Cs5AgTe3 (P-62m)

This crystal was built from K5AgSe3 (P-62m; itself a randomly generated crystal) by replacing Se by Te, then replacing K by Cs.

The geometry is from PBEsol (our DFT code, 420 eV cutoff) under symmetry constraints. Single-point runs followed with the hybrid HSE06@PBE (GPAW). Values from the machine-learned potential PET-OMat-S and r2SCAN (our DFT code) follow a separate relaxation.

Computing times, on virtual CPUs of a shared Intel Xeon (Granite Rapids) server
Method | k-points | One run
PBEsol (our DFT code) | 3×3×5 | 1.8 min on 1 CPU
r2SCAN (our DFT code) | 3×3×5 | 49 s on 1 CPU
HSE06@PBE (GPAW) | 2×2×3 | not given
PET-OMat-S | n/a | under 1 s on 1 CPU
One run is the wall time to compute the 9-atom cell from scratch, at fixed geometry with those k-points, plus any analysis of its bands, orbitals and charges, which differs between methods.

A machine-learned potential finds that this structure, once disturbed, distorts and gains at least 8 meV per atom. Spin-orbit coupling is left out of the properties listed below, though the crystal holds Te. In PBEsol, the valence edge lies off the points of symmetry and was only roughly located, which at times puts the hole mass 10% or more off.

Property | Method and value
Band gap (eV) | PBEsol gives 1.03, HSE06@PBE gives 1.75
Formation energy (eV/atom) | PBEsol gives −0.810, PET-OMat-S gives −0.850
Volume per atom (Å³) | PBEsol gives 52.33, PET-OMat-S gives 57.23, r2SCAN gives 55.09
Harmonic-mean electron mass (m_e) | PBEsol gives 0.291
Harmonic-mean hole mass (m_e) | PBEsol gives 1.65
Highest TO phonon at Γ (cm⁻¹) | PBEsol gives 132, PET-OMat-S gives 118, r2SCAN gives 121

In PBEsol the gap is indirect; the valence edge is mainly Te p. Local-orbital LDA in the program SIESTA disagrees on the volume per atom, giving 45.67 Å³.

At 0 K, PBEsol finds almost no stiffness against one strain.

The crystal is hexagonal (P-62m). Its primitive cell in POSCAR format:
Cs5AgTe3
1.0
9.9953 0 0
-4.9977 8.6562 0
0 0 5.4435
Cs Te Ag
5 3 1
Direct
0.263 0 0.5
0.6667 0.3333 0
0.737 0.737 0.5
0 0.263 0.5
0.3333 0.6667 0
0 0.7234 0
0.2766 0.2766 0
0.7234 0 0
0 0 0